Relaxed surfaces of Ag2Nb3O7F3 (Cc)

Miller indices refer to the conventional cell with roughly a = 3.9 Å, b = 37.8 Å, c = 5.6 Å, beta = 90.1°. A slab's termination, or an adsorbate's site, needn't be the most stable one. Unless it was free, the lattice is the bulk crystal's, which may come from another functional.

A (010) slab (4 Ag, 6 F, 6 Nb and 14 O atoms), relaxed in r2SCAN+rVV10:
30
Lattice="3.9316 0 0 0.0061 5.5241 0 0 0 31.7587" pbc="T T F"
F 0.019 1.093 7.407
F 3.903 3.907 8.007
Ag 1.91 2.666 8.566
Nb 3.772 0.109 9.046
O 1.925 5.492 9
O 3.896 1.697 10.079
O 3.912 4.469 10.681
Ag 1.888 0.11 11.712
O 1.924 2.745 11.702
Nb 3.77 2.875 11.771
O 3.909 1.139 12.861
O 3.902 3.93 13.392
Nb 3.764 0.015 14.376
O 1.951 0.075 14.575
F 0.019 1.697 15.614
F 0.022 4.459 16.145
O 1.955 2.837 17.184
Nb 3.767 2.777 17.383
O 3.899 1.168 18.367
O 3.912 3.901 18.897
Nb 3.767 0.113 19.988
Ag 1.891 2.872 20.047
O 1.927 5.507 20.057
O 3.909 1.707 21.078
O 3.899 4.459 21.679
Nb 3.776 2.871 22.713
O 1.922 2.73 22.759
Ag 1.913 5.428 23.192
F 3.9 1.145 23.752
F 0.022 3.855 24.351

A (010) slab (8 Ag, 12 F, 12 Nb and 28 O atoms), relaxed in r2SCAN+rVV10 with the first 32 atoms held:
60
Lattice="3.9316 0 0 0.0061 5.5241 0 0 0 50.2772" pbc="T T F"
F 0.019 1.729 15.602
F 0.022 4.491 16.157
O 1.955 2.846 17.189
Nb 3.777 2.723 17.37
O 3.897 1.198 18.387
O 3.916 3.928 18.896
Ag 1.887 2.76 19.947
O 1.915 0.068 20.023
Nb 3.754 5.523 20.028
O 3.899 1.734 21.083
O 3.909 4.494 21.675
Nb 3.768 2.831 22.636
O 1.924 2.822 22.791
F 3.92 1.222 23.819
Ag 1.94 5.323 23.823
F 3.929 3.858 24.369
F 1.96 1.096 25.909
Ag 3.902 2.561 26.454
F 1.958 3.984 26.459
O 3.886 0.06 27.486
Nb 1.799 0.069 27.641
O 1.94 1.732 28.602
O 1.937 4.496 29.195
Nb 1.785 2.761 30.249
O 3.884 2.83 30.255
Ag 3.856 5.522 30.33
O 1.947 1.166 31.381
O 1.934 3.96 31.89
Nb 1.814 5.485 32.907
O 3.918 0.084 33.088
F 1.985 1.729 34.12
F 1.988 4.491 34.675
F 0.019 1.075 7.429
F 3.9 3.891 8.012
Ag 1.908 2.637 8.551
O 1.924 5.477 9.012
Nb 3.77 0.08 9.067
O 3.894 1.687 10.09
O 3.913 4.458 10.693
Ag 1.888 0.072 11.743
O 1.92 2.744 11.712
Nb 3.763 2.834 11.771
O 3.914 1.134 12.871
O 3.895 3.921 13.398
Nb 3.772 5.508 14.387
O 1.951 0.08 14.579
O 3.92 2.842 35.698
Nb 1.803 2.746 35.89
O 1.926 1.159 36.879
O 1.952 3.896 37.406
Nb 1.794 0.072 38.506
Ag 3.857 2.834 38.534
O 3.889 5.506 38.565
O 1.944 1.696 39.584
O 1.931 4.449 40.188
Nb 1.807 2.842 41.21
O 3.887 2.715 41.265
Ag 3.877 5.399 41.727
F 1.931 1.129 42.265
F 1.988 3.837 42.848
